Relaxed structures from a DFT study of these cases:
- bulk tetragonal (P4mm) PbTiO3; stress-free
- bulk fcc Pt; stress-free
- a shorted capacitor of tetragonal (P4mm) PbTiO3 (001) between Pt(001) electrodes; 13 cation planes thick, ending in TiO2, fcc Pt strained to fit the film, abrupt single-domain model

They can include metastable forms, forms that only their symmetry keeps from distorting, and reference structures, such as a clean host or a free molecule. Many lattices were held, and may come from another functional. Learned potentials proposed many of the starting structures, and made any amorphous part.

A periodic stack of film and electrode (20 O, 6 Pb, 10 Pt and 7 Ti atoms), relaxed in r2SCAN+rVV10 with its third lattice vector free:
43
Lattice="3.8785 0 0 0 3.8785 0 0 0 37.2634" pbc="T T T"
Pb 0 0 -0.003
O 1.939 0 1.638
O 0 1.939 1.638
Ti 1.939 1.939 1.949
O 1.939 1.939 3.734
Pb 0 0 4.146
O 1.939 0 5.78
O 0 1.939 5.78
Ti 1.939 1.939 6.089
O 1.939 1.939 7.873
Pb 0 0 8.283
O 1.939 0 9.915
O 0 1.939 9.915
Ti 1.939 1.939 10.222
O 1.939 1.939 12.007
Pb 0 0 12.42
O 1.939 0 14.052
O 0 1.939 14.052
Ti 1.939 1.939 14.36
O 1.939 1.939 16.145
Pb 0 0 16.552
O 1.939 0 18.183
O 0 1.939 18.183
Ti 1.939 1.939 18.494
O 1.939 1.939 20.281
Pb 0 0 20.646
O 1.939 0 22.202
O 0 1.939 22.202
Ti 1.939 1.939 22.584
Pt 1.939 0 24.622
Pt 0 1.939 24.622
Pt 1.939 1.939 26.649
Pt 0 0 26.68
Pt 1.939 0 28.674
Pt 0 1.939 28.674
Pt 0 0 30.682
Pt 1.939 1.939 30.697
Pt 1.939 0 32.743
Pt 0 1.939 32.743
O 1.939 0 34.819
O 0 1.939 34.819
Ti 1.939 1.939 35.083
O 1.939 1.939 36.866
